Relaxed crystal structures

Mn4Au (I4/mmm), relaxed in r2SCAN:
{"group": "I4/mmm", "cell": {"a": 3.274, "c": 14.398}, "sites": [["Au", "2a", 0, 0, 0], ["Mn", "4e", 0, 0, 0.3993], ["Mn", "4e", 0, 0, 0.1991]]}

Mn2Au (C2/c), relaxed in r2SCAN:
{"group": "C2/c", "cell": {"a": 4.737, "b": 8.47, "c": 4.845, "beta": 104.44}, "sites": [["Mn", "4e", 0, 0.0871, 0.25], ["Mn", "4e", 0, 0.7503, 0.25], ["Au", "4e", 0, 0.4104, 0.25]]}

MnAu (P4/nmm), relaxed in r2SCAN:
{"group": "P4/nmm", "origin": 2, "cell": {"a": 3.41, "c": 5.646}, "sites": [["Mn", "2c", 0.25, 0.25, 0.1318], ["Au", "2c", 0.25, 0.25, 0.645]]}
